Relaxed crystal structures

Ce2Si3B (P6/mmm), relaxed in PBE:
{"group": "P6/mmm", "cell": {"a": 7.615, "c": 4.29}, "sites": [["Ce", "1a", 0, 0, 0], ["Ce", "3f", 0.5, 0, 0], ["B", "2d", "1/3", "2/3", 0.5], ["Si", "6m", 0.1788, 0.3576, 0.5]]}

Ce2Si3 (Cmcm), relaxed in PBE:
{"group": "Cmcm", "cell": {"a": 4.262, "b": 24.922, "c": 4.002}, "sites": [["Ce", "4c", 0, 0.431, 0.25], ["Ce", "4c", 0, 0.7027, 0.25], ["Si", "4c", 0, 0.024, 0.25], ["Si", "4c", 0, 0.1178, 0.25], ["Si", "4c", 0, 0.8277, 0.25]]}

CeTiSi (P4/nmm), relaxed in PBE:
{"group": "P4/nmm", "origin": 2, "cell": {"a": 4.047, "c": 7.651}, "sites": [["Ti", "2a", 0.75, 0.25, 0], ["Si", "2c", 0.25, 0.25, 0.2262], ["Ce", "2c", 0.25, 0.25, 0.6443]]}

CeMoSi (Pmmn), relaxed in r2SCAN:
{"group": "Pmmn", "origin": 2, "cell": {"a": 3.623, "b": 4.282, "c": 7.99}, "sites": [["Ce", "2a", 0.25, 0.25, 0.1496], ["Mo", "2b", 0.25, 0.75, 0.5124], ["Si", "2a", 0.25, 0.25, 0.7104]]}
